Relaxed surfaces of Te3Mg4Mn5O18 (P-1)

Miller indices refer to the conventional cell with roughly a = 8.7 Å, b = 8.7 Å, c = 10.5 Å, alpha = 90.0°, beta = 89.8°, gamma = 119.9°. A slab's termination, or an adsorbate's site, needn't be the most stable one. Unless it was free, the lattice is the bulk crystal's, which may come from another functional.

A (012) slab (24 Mg, 30 Mn, 108 O and 18 Te atoms), relaxed in r2SCAN:
180
Lattice="8.7166 0 0 -0.0481 18.4558 0 0 0 26.3461" pbc="T T F"
O 7.561 6.206 7.246
O 7.615 0.029 7.274
O 3.343 2.685 7.326
O 3.36 8.809 7.306
O 7.506 12.369 7.328
O 3.239 15.021 7.368
Mn 6.662 1.7 7.471
Mn 6.599 14.074 7.458
Mg 6.64 7.862 7.627
Mn 3.46 0.562 7.688
O 1.506 6.894 7.724
Mn 3.414 12.883 7.709
O 1.513 0.794 7.759
O 1.463 13.067 7.792
O 5.914 15.88 7.831
O 6.043 3.516 7.891
Mg 3.399 6.753 7.852
O 6.052 9.711 7.889
Mn 1.42 8.983 8.129
Mg 1.446 2.771 8.225
Mg 1.401 15.067 8.279
Te 0.003 6.287 8.705
Te 0.038 0.15 8.77
O 8.266 2.041 8.843
Te 4.402 3.236 8.819
O 0.574 4.461 8.809
O 3.803 5.065 8.768
O 5.007 7.492 8.787
O 8.205 8.184 8.824
Te 4.423 9.401 8.793
O 3.788 11.221 8.776
Te 8.678 12.481 8.802
O 8.225 14.385 8.794
Te 4.324 15.58 8.839
O 4.987 1.356 8.922
O 0.522 10.646 8.908
O 4.953 13.713 8.909
O 0.635 16.806 8.885
O 3.719 17.407 8.858
Mg 7.423 3.675 9.694
Mg 7.412 9.849 9.722
Mn 7.38 15.997 9.742
O 2.766 2.873 9.839
O 2.806 9 9.837
O 2.74 15.189 9.916
O 7.307 5.714 9.953
O 7.232 18.092 9.958
O 7.278 11.928 10.054
Mn 5.269 5.961 10.208
Mn 5.229 12.136 10.236
Mg 5.178 18.284 10.233
O 5.374 3.684 10.421
O 0.982 6.559 10.408
O 5.383 9.811 10.417
O 5.315 16.102 10.432
O 1.007 0.367 10.468
Mn 2.142 4.823 10.517
Mn 2.123 10.974 10.537
O 0.933 12.771 10.488
Mg 2.126 17.113 10.534
Mn 2.232 1.736 11.503
O 3.514 6.102 11.49
Mn 2.237 7.886 11.509
O 3.439 12.302 11.493
Mg 2.217 14.066 11.541
O 3.466 18.342 11.501
O 7.692 2.986 11.599
O 7.736 9.118 11.584
O 7.734 15.13 11.6
Mn 7.965 0.496 11.806
Mn 7.963 6.66 11.775
Mg 7.956 12.828 11.822
O 5.898 0.764 12.062
O 5.909 6.994 12.093
O 5.89 13.071 12.145
O 1.614 3.758 12.191
O 1.671 9.877 12.238
O 1.628 16.033 12.177
Mg 5.718 2.922 12.284
Mg 5.719 9.087 12.307
Mn 5.683 15.232 12.317
O 3.854 2.085 12.952
O 3.844 8.242 13.042
O 3.724 14.365 13.03
O 0.632 1.521 13.121
O 0.612 7.629 13.136
O 0.65 13.76 13.074
Te 4.408 0.247 13.173
Te 0.001 3.357 13.172
Te 4.418 6.409 13.168
Te 0.025 9.475 13.173
O 8.155 11.322 13.211
Te 4.349 12.542 13.178
Te 0.049 15.593 13.175
O 8.135 17.429 13.225
O 5.043 4.585 13.316
O 8.117 5.191 13.272
O 4.923 10.709 13.304
O 4.913 16.866 13.394
Mn 3.084 3.719 14.029
Mg 3.048 9.863 14.039
O 7.095 9.074 14.109
Mg 3.049 16.029 14.062
O 7.139 2.917 14.169
O 2.877 5.88 14.201
O 7.153 15.193 14.155
O 2.858 11.957 14.253
O 2.868 18.186 14.285
Mn 0.85 -0.001 14.541
Mg 0.811 6.122 14.524
Mn 0.804 12.291 14.571
O 1.033 3.821 14.746
O 1.075 15.965 14.747
O 5.301 0.609 14.845
Mg 6.55 4.885 14.805
O 1.031 9.833 14.762
Mn 6.53 11.064 14.837
Mn 6.535 17.214 14.843
O 5.328 6.649 14.853
O 5.253 12.849 14.856
Mg 6.641 1.837 15.812
Mn 6.644 7.977 15.809
Mn 6.625 14.128 15.829
O 7.808 0.128 15.878
O 3.451 2.848 15.914
O 7.834 6.179 15.858
O 3.383 9.139 15.929
O 7.784 12.392 15.938
O 3.393 15.266 15.925
Mg 3.589 0.667 16.113
Mn 3.538 6.815 16.111
Mn 3.498 12.99 16.138
O 1.489 7.023 16.292
O 1.535 0.858 16.388
O 6.027 3.762 16.431
O 1.46 13.237 16.393
O 5.961 9.951 16.509
O 6.001 16.078 16.507
Mn 1.387 2.954 16.604
Mg 1.355 9.102 16.624
Mg 1.344 15.276 16.652
O 3.814 5.238 17.437
O 8.245 8.305 17.438
O 3.78 17.595 17.425
O 5.048 1.543 17.488
O 8.132 2.145 17.461
Te 4.442 3.371 17.507
Te 0.089 6.47 17.544
O 0.562 10.767 17.522
O 8.193 14.49 17.537
Te 4.365 15.714 17.527
O 0.501 16.91 17.503
Te 0.061 0.344 17.577
O 0.542 4.565 17.552
O 4.978 7.73 17.57
Te 4.343 9.55 17.553
O 3.76 11.459 17.559
Te 0.048 12.664 17.641
O 4.963 13.885 17.578
Mg 7.366 3.883 18.067
Mg 7.321 16.179 18.121
Mn 7.347 9.968 18.217
O 2.853 3.071 18.516
O 2.715 9.239 18.458
Mg 5.368 12.198 18.495
O 2.724 15.434 18.456
O 7.304 5.883 18.554
Mn 5.353 6.068 18.637
O 7.261 12.057 18.622
O 7.254 18.156 18.587
Mg 2.127 11.088 18.719
Mn 5.307 18.389 18.658
Mn 2.168 4.877 18.888
Mn 2.105 17.251 18.875
O 5.528 3.93 18.978
O 1.261 6.582 19.019
O 5.407 10.142 19.04
O 5.424 16.266 19.02
O 1.2 0.466 19.072
O 1.206 12.745 19.1

A (1-12) slab (24 Mg, 30 Mn, 108 O and 18 Te atoms), relaxed in r2SCAN:
180
Lattice="8.7514 0 0 0.1064 18.3906 0 0 0 26.3216" pbc="T T F"
O 1.205 0.006 7.323
O 5.5 3.55 7.308
O 1.177 6.144 7.286
O 5.47 9.587 7.323
O 1.224 12.249 7.274
O 5.502 15.742 7.293
Mn 2.191 10.579 7.448
Mg 2.223 16.708 7.63
Mg 2.143 4.506 7.669
O 7.337 11.513 7.703
Mn 5.369 11.713 7.695
O 7.385 17.672 7.703
Mn 5.436 17.86 7.656
O 2.802 2.674 7.776
O 7.289 5.431 7.796
O 2.81 8.748 7.843
Mg 5.4 5.566 7.855
O 2.864 14.858 7.864
Mn 7.394 9.454 8.119
Mn 7.428 15.59 8.101
Mg 7.364 3.42 8.228
O 5.01 1.118 8.721
Te 4.397 2.938 8.738
O 0.608 16.347 8.749
Te 0.116 18.25 8.75
O 0.509 4.113 8.79
O 3.795 4.844 8.837
Te 0.047 6.024 8.765
O 5.041 7.212 8.83
Te 4.415 9.025 8.827
O 0.606 10.224 8.793
Te 8.817 12.095 8.755
O 5.123 13.365 8.827
Te 4.461 15.181 8.818
O 3.841 17.07 8.813
O 8.143 1.676 8.86
O 3.825 10.913 8.886
O 8.191 13.905 8.91
O 8.226 7.843 8.972
Mn 1.321 2.469 9.729
Mg 1.374 8.597 9.718
Mn 1.409 14.731 9.733
O 5.997 3.335 9.821
O 5.983 9.405 9.913
O 6.045 15.58 9.865
O 1.422 0.366 10.033
O 1.523 6.534 9.956
O 1.514 12.637 9.974
Mn 3.51 0.212 10.205
Mg 3.566 6.353 10.214
Mn 3.605 12.473 10.238
O 3.427 2.445 10.357
O 3.385 8.514 10.383
O 7.817 11.83 10.418
O 3.504 14.736 10.444
O 7.908 17.943 10.448
Mn 6.635 1.353 10.515
O 7.826 5.78 10.468
Mg 6.665 7.506 10.534
Mg 6.707 13.62 10.491
O 5.286 0.061 11.475
Mn 6.584 4.436 11.51
O 5.286 6.299 11.478
Mg 6.609 10.542 11.499
O 5.422 12.386 11.526
Mg 6.628 16.674 11.486
O 1.045 3.275 11.638
O 1.081 9.389 11.58
O 1.173 15.646 11.592
Mn 0.827 5.639 11.805
Mn 0.856 11.759 11.78
Mg 0.883 17.89 11.801
O 2.925 5.408 12.017
O 7.314 14.764 12.047
O 7.247 8.567 12.131
O 2.961 11.532 12.096
O 2.951 17.661 12.126
O 7.149 2.428 12.204
Mn 3.107 3.235 12.254
Mn 3.121 9.37 12.276
Mg 3.147 15.54 12.3
O 5.089 10.237 12.932
O 5.045 16.345 12.948
O 5.013 4.106 12.993
O 8.158 10.815 13.066
Te 0.099 15.16 13.116
O 8.234 16.988 13.107
O 0.631 0.99 13.215
Te 8.765 2.818 13.206
O 8.156 4.659 13.159
Te 4.391 5.927 13.15
Te 0.056 8.989 13.161
Te 4.473 12.051 13.172
O 0.708 13.319 13.162
Te 4.486 18.184 13.161
O 0.706 7.163 13.256
O 3.851 13.872 13.329
O 3.82 1.633 13.374
O 3.776 7.741 13.39
Mg 5.717 2.438 14.022
Mn 5.743 8.608 14.046
Mn 5.757 14.743 14.068
O 1.715 15.55 14.118
O 5.914 0.317 14.197
O 5.903 6.446 14.226
O 1.617 9.411 14.191
O 1.55 3.214 14.275
O 5.94 12.57 14.306
Mg 7.982 0.088 14.52
Mn 8.009 6.219 14.542
Mn 8.037 12.339 14.516
O 7.691 2.332 14.73
O 7.783 8.589 14.741
O 7.819 14.702 14.683
Mg 2.236 1.304 14.836
O 3.443 5.592 14.796
Mg 2.256 7.436 14.823
O 3.578 11.679 14.844
Mn 2.28 13.541 14.812
O 3.579 17.917 14.847
Mg 2.158 4.357 15.831
Mg 2.199 10.472 15.788
Mn 2.23 16.624 15.807
O 0.956 0.035 15.874
O 5.36 3.242 15.878
O 1.047 6.147 15.904
O 5.48 9.464 15.939
O 1.038 12.197 15.854
O 5.437 15.533 15.965
Mn 5.259 5.504 16.083
Mg 5.298 11.625 16.108
Mn 5.354 17.766 16.117
O 7.35 5.34 16.348
O 7.443 17.612 16.289
O 2.88 8.573 16.409
O 7.341 11.444 16.366
O 2.819 2.398 16.457
O 2.867 14.643 16.501
Mn 7.455 3.246 16.589
Mg 7.49 9.381 16.603
Mn 7.544 15.508 16.593
O 0.638 10.135 17.349
O 0.674 4.073 17.412
O 5.039 7.065 17.435
O 5.023 0.908 17.509
Te 4.404 2.796 17.505
O 3.742 4.613 17.495
O 8.257 7.754 17.529
Te 4.449 8.952 17.495
O 3.823 10.766 17.492
O 5.07 13.133 17.485
O 8.355 13.864 17.532
O 0.722 16.302 17.461
O 8.256 1.631 17.573
Te 0.047 5.882 17.567
Te 8.817 11.953 17.557
Te 4.467 15.04 17.584
O 3.854 16.86 17.6
Te 8.855 18.118 17.572
Mg 1.5 14.557 18.094
Mn 1.436 2.388 18.221
Mn 1.47 8.524 18.203
O 6 3.119 18.459
O 6.054 9.23 18.479
Mg 3.464 12.412 18.466
O 1.575 12.546 18.526
O 6.062 15.303 18.546
O 1.479 0.306 18.619
Mn 3.495 6.264 18.627
O 1.527 6.465 18.619
Mn 3.428 0.117 18.666
Mg 6.641 1.27 18.692
Mg 6.721 13.472 18.653
Mn 6.672 7.398 18.872
O 3.362 2.236 19.029
O 7.64 5.729 19.048
O 3.394 8.39 18.999
O 7.687 11.834 19.036
O 3.364 14.427 19.014
O 7.66 17.971 18.999

A (001) slab (8 Mg, 10 Mn, 36 O and 6 Te atoms, net moment 2 μB), relaxed in r2SCAN with the first 20 atoms held:
60
Lattice="8.7166 0 0 -4.358 7.5888 0 0 0 24.1819" pbc="T T F"
Te 0.053 5.081 10.687
O 3.337 1.356 11.347
O 5.973 2.349 11.38
O 3.755 4.133 11.45
O 0.674 3.667 11.844
Mn 6.612 0.305 11.931
Mg 1.356 1.72 11.943
O -1.476 5.256 11.85
O 0.984 6.226 11.925
Mg 5.191 5.604 11.963
Te 4.357 2.578 12.42
Mn -1.282 3.354 12.91
Mg 2.183 4.764 12.918
Mn -0.782 7.063 12.937
O -0.506 1.403 12.96
O 3.498 6.369 13.024
O -2.831 7.39 12.961
O 4.988 1.054 13.433
O 5.377 3.874 13.446
O 2.765 2.784 13.479
Te 4.524 2.435 6.992
O 3.312 6.357 7.924
O -0.507 1.604 7.962
O -2.646 7.331 7.984
O 4.916 0.988 8.199
O 5.323 3.756 8.188
O 2.965 2.726 8.454
Mn 0.93 2.905 8.609
Mn -2.199 5.452 8.61
Mg 1.49 6.834 8.688
Te 0.033 0.005 8.877
Mn 6.553 2.268 9.35
Mg 3.058 0.844 9.37
Mn 3.586 4.494 9.367
O -0.913 3.945 9.457
O 1.52 4.898 9.452
O -0.451 6.549 9.549
O 7.102 0.266 9.953
O 1.035 1.228 10.032
O 4.961 6.071 10.002
Te 0.051 -0.001 14.153
O 1.561 4.747 14.83
O -0.332 6.715 14.889
O -1.181 4.01 14.952
O 7.297 0.177 15.365
O 1.006 1.188 15.373
O -3.576 6.228 15.369
Mg 2.419 2.839 15.543
Mn 5.095 0.701 15.637
Mn 5.55 4.056 15.561
Te 0.084 5.133 16.032
Mg -0.816 2.211 16.075
O 5.924 2.288 16.12
O 3.864 4.066 16.136
Mg 2.96 5.784 16.069
Mn -2.099 7.336 16.109
O 3.428 1.144 16.348
O 0.48 3.491 16.887
O 1.261 6.301 16.933
O -1.495 5.763 16.964

A (110) slab (24 Mg, 30 Mn, 108 O and 18 Te atoms), relaxed in r2SCAN with the first 66 atoms held:
180
Lattice="10.5228 0 0 0.0494 15.1173 0 0 0 27.4127" pbc="T T F"
O 1.198 0.123 11.502
O 6.378 0.173 11.548
O 8.317 5.237 11.454
O 2.892 5.319 11.536
O 4.763 10.224 11.459
O 9.855 10.212 11.619
Mg 8.321 0.242 12.118
Mg 4.836 5.297 12.136
Mn 1.348 10.322 12.132
Mg 5.79 2.162 12.201
Mg 2.305 7.217 12.218
Mn 9.327 12.255 12.204
O 0.82 12.364 12.717
O 7.734 2.14 12.801
O 4.248 7.285 12.789
O 9.427 7.336 12.835
O 2.309 2.222 12.883
O 5.913 12.353 12.877
Mn 1.304 4.172 13.049
Mg 8.373 9.188 13.028
Mn 4.852 14.253 13.035
O 2.823 13.89 13.3
O 4.701 3.651 13.368
O 9.826 3.713 13.361
O 1.297 8.671 13.43
O 6.401 8.759 13.353
Mg 1.312 0.454 13.549
Mn 8.331 5.499 13.534
Mn 4.884 10.554 13.546
O 8.272 13.793 13.461
O 9.866 0.922 13.741
O 4.781 1.096 13.719
O 6.3 5.958 13.686
O 2.885 11.076 13.729
O 1.289 6.109 13.795
O 8.27 11.136 13.756
Te 3.553 2.448 14.336
Te 1.853 12.592 14.346
Te 8.813 2.405 14.366
Te 0.072 7.499 14.356
Te 5.333 7.499 14.356
Te 7.113 12.55 14.376
O 9.377 8.889 14.918
O 2.397 3.861 14.956
O 7.781 3.921 14.983
O 4.366 9.039 15.026
O 5.885 13.902 14.993
O 0.801 14.076 14.971
Mn 5.782 4.443 15.166
Mn 2.335 9.499 15.178
Mg 9.354 14.544 15.163
O 2.395 1.205 15.251
O 9.369 6.327 15.282
O 5.965 11.346 15.344
O 7.843 1.108 15.412
O 4.265 6.239 15.359
O 0.84 11.285 15.351
Mn 5.815 0.745 15.677
Mg 2.293 5.81 15.684
Mn 9.363 10.825 15.663
O 4.754 2.645 15.835
O 8.357 12.776 15.829
O 1.239 7.661 15.877
O 6.418 7.712 15.923
O 2.932 12.857 15.911
O 9.846 2.634 15.995
O 9.522 2.615 7.46
O 6.163 7.675 7.466
O 2.666 12.744 7.498
Mn 9.215 4.425 8.008
Mn 0.832 2.749 8.066
Mg 7.952 7.761 8.14
Mg 5.807 9.437 8.158
Mg 4.453 12.844 8.196
Mg 2.296 14.494 8.187
O 0.658 4.757 8.443
O 7.714 9.716 8.449
O 5.867 4.695 8.531
Mn 4.812 6.617 8.463
O 2.296 9.689 8.54
Mn 1.347 11.651 8.486
O 4.187 14.839 8.458
O 9.344 14.801 8.542
Mg 8.317 1.586 8.694
O 2.779 6.428 8.919
O 4.805 11.047 8.898
O 1.268 0.988 8.96
O 6.342 1.286 8.958
O 8.327 6.049 8.987
O 9.866 11.363 8.981
Mn 4.907 2.992 9.212
Mn 8.409 13.043 9.203
O 6.316 13.506 9.224
O 2.884 3.516 9.268
Mg 1.39 8.02 9.324
O 9.892 8.458 9.286
O 4.672 8.533 9.518
O 8.151 3.483 9.559
O 1.171 13.574 9.574
Te 1.871 5.063 9.914
Te 8.889 10.01 9.926
Te 5.384 15.098 9.925
Te 7.029 4.956 10.03
Te 3.518 9.976 9.977
Te 10.549 15.022 10.024
O 9.376 1.356 10.562
O 4.321 1.481 10.641
O 5.897 6.369 10.603
O 0.78 6.516 10.617
O 2.463 11.45 10.556
O 7.806 11.494 10.582
Mn 2.302 1.957 10.797
Mg 9.354 6.969 10.813
Mn 5.823 11.995 10.811
O 0.873 3.698 10.947
O 4.318 13.769 10.921
O 5.87 3.815 11.04
O 7.895 8.657 10.954
O 2.352 8.811 10.978
O 9.316 13.916 11.001
Mn 9.377 3.299 11.31
Mn 5.837 8.307 11.324
Mg 2.297 13.353 11.333
Mn 1.325 2.746 16.473
Mg 8.367 7.758 16.504
Mg 4.865 12.8 16.527
Mg 2.296 14.733 16.516
Mn 9.32 4.647 16.557
Mg 5.855 9.684 16.581
O 2.212 9.949 17.183
O 9.338 14.789 17.19
O 0.79 4.652 17.285
O 7.781 9.589 17.31
Mg 8.234 1.447 17.382
O 5.657 4.536 17.37
Mn 4.769 6.614 17.463
Mn 1.35 11.668 17.452
O 1.137 0.985 17.594
O 4.716 11.146 17.646
O 9.783 11.491 17.571
O 6.24 1.056 17.656
O 8.104 6.006 17.702
O 2.743 6.303 17.658
O 4.108 14.441 17.708
O 1.274 13.561 17.903
O 2.859 3.124 17.975
O 8.174 3.389 18.025
Mg 1.316 7.923 18.005
O 9.851 8.261 17.953
O 4.778 8.628 18.014
Mn 8.401 12.742 18.029
Mn 4.782 2.924 18.244
O 6.497 13.339 18.154
Te 3.55 10.01 18.712
Te 10.555 14.923 18.664
Te 7.002 4.822 18.792
Te 1.823 5.057 18.896
Te 8.913 9.763 18.88
Te 5.474 14.981 19.006
O 9.393 1.36 19.141
O 2.41 11.572 19.052
Mn 2.191 1.829 19.179
O 4.087 1.487 19.326
O 5.932 6.306 19.326
O 0.6 6.418 19.338
Mg 9.216 6.76 19.297
O 7.587 11.36 19.253
Mg 2.766 13.527 19.341
Mn 9.484 3.186 19.437
Mn 5.814 11.944 19.395
O 2.473 8.755 19.501
O 9.529 13.672 19.548
O 5.997 3.453 19.625
O 0.783 3.202 19.719
Mn 5.999 8.353 19.712
O 7.967 8.324 19.839
O 1.501 0.122 19.914
O 8.545 4.877 20.013
O 4.599 13.243 19.985
O 4.926 10.282 20.07

A (10-2) slab (24 Mg, 30 Mn, 108 O and 18 Te atoms), relaxed in r2SCAN:
180
Lattice="8.7511 0 0 0.0585 18.4604 0 0 0 26.351" pbc="T T F"
O 5.365 2.551 7.317
O 1.187 6.025 7.268
O 1.216 12.195 7.286
O 5.443 8.617 7.353
O 5.536 14.79 7.361
O 1.228 18.3 7.375
Mn 2.157 7.685 7.465
Mn 2.184 13.859 7.459
Mg 2.098 1.511 7.707
Mn 5.329 0.424 7.751
O 7.276 0.622 7.776
O 7.271 6.677 7.779
O 7.301 12.908 7.845
O 2.863 15.662 7.818
O 2.667 3.373 7.935
Mg 5.362 6.609 7.901
O 2.795 9.504 7.85
Mg 5.405 12.743 7.859
Mn 7.328 2.683 8.141
Mn 7.375 8.801 8.118
Mg 7.389 14.922 8.251
Te 4.315 3.127 8.825
O 4.88 4.949 8.792
Te 0.048 6.143 8.767
O 0.526 8.037 8.769
Te 4.4 9.244 8.837
O 4.985 11.064 8.764
Te 0.081 12.326 8.786
O 0.531 14.231 8.766
Te 4.455 15.38 8.814
O 5.066 17.214 8.807
Te 8.806 18.452 8.817
O 3.739 1.208 8.877
O 0.522 1.871 8.885
O 8.25 4.31 8.927
O 8.232 10.502 8.885
O 3.873 13.499 8.927
O 8.138 16.654 8.928
O 3.81 7.367 8.968
Mg 1.34 3.538 9.739
Mn 1.361 9.693 9.717
Mn 1.376 15.826 9.746
O 5.947 2.738 9.85
O 5.995 8.837 9.892
O 6.058 15.047 9.885
O 1.506 5.606 9.967
O 1.538 11.84 9.994
O 1.476 17.922 10.076
Mg 3.538 5.803 10.244
Mg 3.568 11.959 10.229
Mn 3.556 18.097 10.245
O 3.431 9.8 10.425
O 3.458 15.865 10.411
O 7.783 0.223 10.52
O 3.379 3.578 10.456
O 7.827 6.438 10.46
O 7.91 12.563 10.517
Mg 6.684 16.949 10.539
Mn 6.674 4.652 10.576
Mn 6.69 10.794 10.554
Mn 6.539 1.572 11.482
O 5.316 5.936 11.488
Mg 6.549 7.724 11.532
O 5.28 12.045 11.457
Mn 6.605 13.869 11.517
O 5.328 18.181 11.504
O 1.066 2.722 11.593
O 1.016 8.86 11.591
O 1.077 14.916 11.613
Mg 0.792 0.341 11.835
Mn 0.821 6.498 11.809
Mg 0.841 12.664 11.821
O 2.918 6.733 12.07
O 2.898 12.809 12.111
O 2.839 0.618 12.158
O 7.203 3.522 12.211
O 7.111 9.653 12.213
O 7.235 15.861 12.16
Mg 3.059 2.75 12.301
Mn 3.091 8.907 12.297
Mn 3.124 15.026 12.306
O 4.93 1.918 12.944
O 5.034 8.027 13.014
O 5.015 14.171 12.989
O 8.127 7.454 13.107
Te 4.385 0.085 13.181
O 8.274 1.28 13.188
Te 0.076 3.122 13.182
O 0.694 4.967 13.244
Te 4.41 6.211 13.176
Te 8.744 9.298 13.169
O 0.546 11.141 13.163
Te 4.435 12.336 13.17
O 8.215 13.611 13.185
Te 0.064 15.441 13.176
O 0.664 17.271 13.166
O 3.787 4.394 13.337
O 3.89 10.503 13.407
O 3.865 16.71 13.362
Mn 5.756 15.855 14.045
O 1.71 2.768 14.138
Mn 5.73 3.514 14.054
O 1.618 8.899 14.14
Mg 5.761 9.67 14.05
O 5.982 11.803 14.193
O 1.644 15.02 14.191
O 5.982 18.072 14.24
O 5.902 5.688 14.281
Mn 8 5.923 14.543
Mg 8.028 12.08 14.516
Mg 8.038 18.217 14.531
O 7.802 15.965 14.738
O 7.805 3.561 14.76
Mg 2.271 4.697 14.819
O 7.755 9.698 14.759
O 3.552 12.701 14.847
Mn 2.274 17.013 14.834
O 3.54 0.376 14.894
O 3.505 6.485 14.863
Mn 2.281 10.849 14.87
Mn 2.13 1.627 15.798
Mn 2.147 7.769 15.776
O 1.038 12.198 15.831
Mg 2.196 13.933 15.813
O 0.969 18.319 15.834
O 5.389 2.621 15.926
O 0.994 5.983 15.891
O 5.441 8.843 15.896
O 5.421 15.016 15.94
Mg 5.252 0.461 16.123
Mg 5.283 6.618 16.107
Mn 5.323 12.784 16.107
O 7.404 12.959 16.275
O 7.283 0.581 16.357
O 7.315 6.815 16.384
O 2.826 3.584 16.459
O 2.874 9.683 16.501
O 2.821 15.834 16.466
Mn 7.459 2.728 16.634
Mg 7.48 8.883 16.613
Mn 7.503 15.055 16.605
O 5.01 5.053 17.383
O 0.571 8.111 17.424
O 0.741 14.228 17.423
O 5.006 17.383 17.424
O 0.588 1.919 17.466
Te 4.421 3.177 17.514
Te 4.506 9.294 17.526
O 8.299 10.55 17.466
O 5.082 11.213 17.474
Te 0.074 12.43 17.534
O 3.813 13.667 17.544
Te 4.424 15.501 17.537
Te 8.739 0.095 17.565
O 3.836 1.357 17.587
O 8.295 4.384 17.582
Te 0.022 6.278 17.585
O 3.941 7.472 17.559
O 8.348 16.65 17.586
Mg 1.49 15.959 18.101
Mn 1.446 3.62 18.233
Mn 1.493 9.738 18.211
O 6.154 9.048 18.416
O 6.026 2.917 18.501
Mg 3.458 5.812 18.45
O 6.016 15.219 18.533
O 1.578 17.973 18.506
Mg 3.474 18.138 18.492
O 1.55 5.744 18.572
Mg 6.722 10.91 18.645
O 1.545 11.799 18.575
Mn 3.491 11.997 18.6
Mn 6.663 4.736 18.886
Mn 6.695 17.022 18.893
O 3.377 3.803 18.998
O 3.456 9.869 19.034
O 7.651 12.582 18.976
O 3.344 16.091 18.991
O 7.605 0.225 19.066
O 7.634 6.396 19.083

A (1-20) slab (24 Mg, 30 Mn, 108 O and 18 Te atoms), relaxed in r2SCAN with the first 66 atoms held:
180
Lattice="10.5228 0 0 -0.0717 15.1177 0 0 0 27.3594" pbc="T T F"
Mn 1.232 2.785 11.439
Mg 8.261 7.854 11.43
Mn 4.699 12.875 11.448
Mn 9.251 4.754 11.544
Mn 5.712 9.782 11.535
Mg 2.149 14.802 11.554
O 7.74 9.832 11.982
O 0.728 4.797 12.098
O 2.292 9.924 12.146
O 4.122 14.872 12.088
O 5.853 4.772 12.155
O 9.226 14.895 12.203
Mg 1.209 11.774 12.338
Mn 8.26 1.706 12.351
Mn 4.772 6.726 12.359
O 9.763 11.375 12.649
O 6.229 1.346 12.674
O 2.773 6.309 12.722
O 1.217 1.177 12.751
O 8.158 6.256 12.76
O 4.678 11.309 12.811
Mg 4.764 3.02 12.869
Mn 1.236 8.069 12.858
Mg 8.218 13.121 12.864
O 9.743 8.569 13.018
O 4.651 8.703 13.107
O 1.095 13.716 13.066
O 6.275 13.651 13.087
O 2.82 3.53 13.186
O 8.245 3.642 13.156
Te 8.71 10.097 13.628
Te 0 0 13.68
Te 5.261 0 13.68
Te 1.741 5.021 13.732
Te 7.001 5.016 13.68
Te 3.45 10.102 13.679
O 2.206 11.476 14.204
O 7.631 11.587 14.174
O 9.356 1.401 14.293
O 4.176 1.467 14.272
O 5.801 6.415 14.252
O 0.708 6.549 14.341
Mg 2.233 1.996 14.495
O 5.773 3.809 14.548
Mn 9.215 7.048 14.501
Mg 5.687 12.098 14.49
O 7.678 8.809 14.638
O 2.294 8.862 14.599
O 9.234 13.941 14.608
O 0.689 3.742 14.71
O 4.222 13.772 14.685
Mg 9.242 3.343 15.021
Mn 5.679 8.391 15.001
Mn 2.191 13.411 15.009
O 1.225 0.223 15.156
O 8.159 5.194 15.213
O 4.598 10.345 15.205
O 6.329 0.246 15.271
O 9.723 10.321 15.261
O 2.711 5.285 15.377
Mg 8.302 0.316 15.805
Mn 4.74 5.336 15.824
Mn 1.201 10.364 15.815
Mn 5.752 2.243 15.911
Mg 2.19 7.263 15.93
Mn 9.219 12.333 15.92
O 7.776 2.036 7.546
O 4.195 7.239 7.673
Mg 2.372 7.418 7.739
O 0.728 12.222 7.688
Mn 9.455 12.649 7.684
Mn 6.05 2.716 7.75
O 2.182 2.394 7.857
O 9.192 7.359 7.852
O 5.672 12.364 7.868
Mn 8.079 9.112 8.242
Mn 4.615 14.176 8.217
O 9.661 3.969 8.256
Mg 1.054 4.07 8.341
O 6.127 9.031 8.284
O 2.672 13.98 8.332
O 4.576 3.82 8.394
O 1.137 8.754 8.383
O 8.056 13.81 8.352
Mn 1.383 0.475 8.505
O 4.734 1.171 8.605
Mg 8.304 5.545 8.616
O 1.149 6.102 8.558
Mg 4.784 10.578 8.658
O 8.232 11.176 8.669
O 10.026 1.124 8.77
O 6.46 6.164 8.803
O 2.937 11.159 8.892
Te 8.755 2.484 9.108
Te 5.242 7.551 9.197
Te 3.469 2.533 9.276
Te 10.471 7.552 9.265
Te 1.726 12.547 9.27
Te 6.95 12.56 9.293
O 7.426 3.848 9.523
O 4.069 8.968 9.829
O 0.591 14.027 9.867
O 2.25 3.904 9.95
O 9.315 8.935 9.977
O 5.789 13.978 9.952
Mg 5.642 4.634 10.074
Mg 2.155 9.631 10.077
Mn 9.155 14.672 10.072
O 2.386 1.262 10.246
O 9.307 6.338 10.243
O 5.798 11.351 10.243
O 7.79 1.2 10.252
O 4.28 6.22 10.298
O 0.699 11.262 10.322
Mn 5.769 0.859 10.614
Mn 2.273 5.856 10.681
O 1.185 7.704 10.746
Mg 9.248 10.897 10.656
O 4.656 2.755 10.782
O 9.707 2.89 10.796
O 6.281 7.866 10.846
O 8.156 12.708 10.794
O 2.66 12.893 10.955
O 7.791 2.225 16.404
O 4.171 7.252 16.514
O 2.295 2.41 16.565
O 9.267 7.414 16.614
O 0.745 12.227 16.563
O 5.795 12.363 16.578
Mg 1.203 4.221 16.704
Mn 8.178 9.261 16.679
Mn 4.682 14.258 16.745
O 9.753 3.856 17.038
O 4.653 3.766 17.116
O 1.144 8.78 17.117
O 6.171 8.898 17.062
O 2.661 13.917 17.107
O 8.065 13.856 17.113
Mn 1.296 0.446 17.288
Mg 8.296 5.487 17.282
Mg 4.809 10.484 17.285
O 4.662 1.14 17.408
O 1.136 6.183 17.383
O 8.201 11.213 17.409
O 9.86 1.09 17.492
O 6.382 6.15 17.53
O 3.025 11.27 17.836
Te 3.501 2.558 18.067
Te 8.725 2.571 18.089
Te -0.019 7.565 18.095
Te 6.982 12.585 18.083
Te 5.21 7.566 18.163
Te 1.696 12.633 18.251
O 7.514 3.959 18.468
O 3.991 8.954 18.557
O 0.425 13.994 18.589
O 2.219 3.942 18.691
Mg 5.667 4.54 18.701
Mg 2.148 9.573 18.743
O 9.302 9.015 18.801
O 5.717 13.947 18.755
Mn 9.068 14.642 18.855
O 7.78 1.137 19.027
O 2.395 1.308 19.008
O 9.314 6.364 18.977
Mg 9.397 11.048 19.018
O 5.875 11.298 18.965
Mn 5.836 0.942 19.142
Mn 2.372 6.006 19.118
O 4.325 6.087 19.075
O 0.79 11.149 19.104
O 4.779 2.754 19.491
O 1.259 7.759 19.508
O 8.27 12.724 19.502
Mg 8.079 7.7 19.62
Mn 4.401 12.402 19.609
Mn 0.997 2.469 19.676
O 9.724 2.895 19.671
O 6.256 7.879 19.687
O 2.675 13.081 19.813
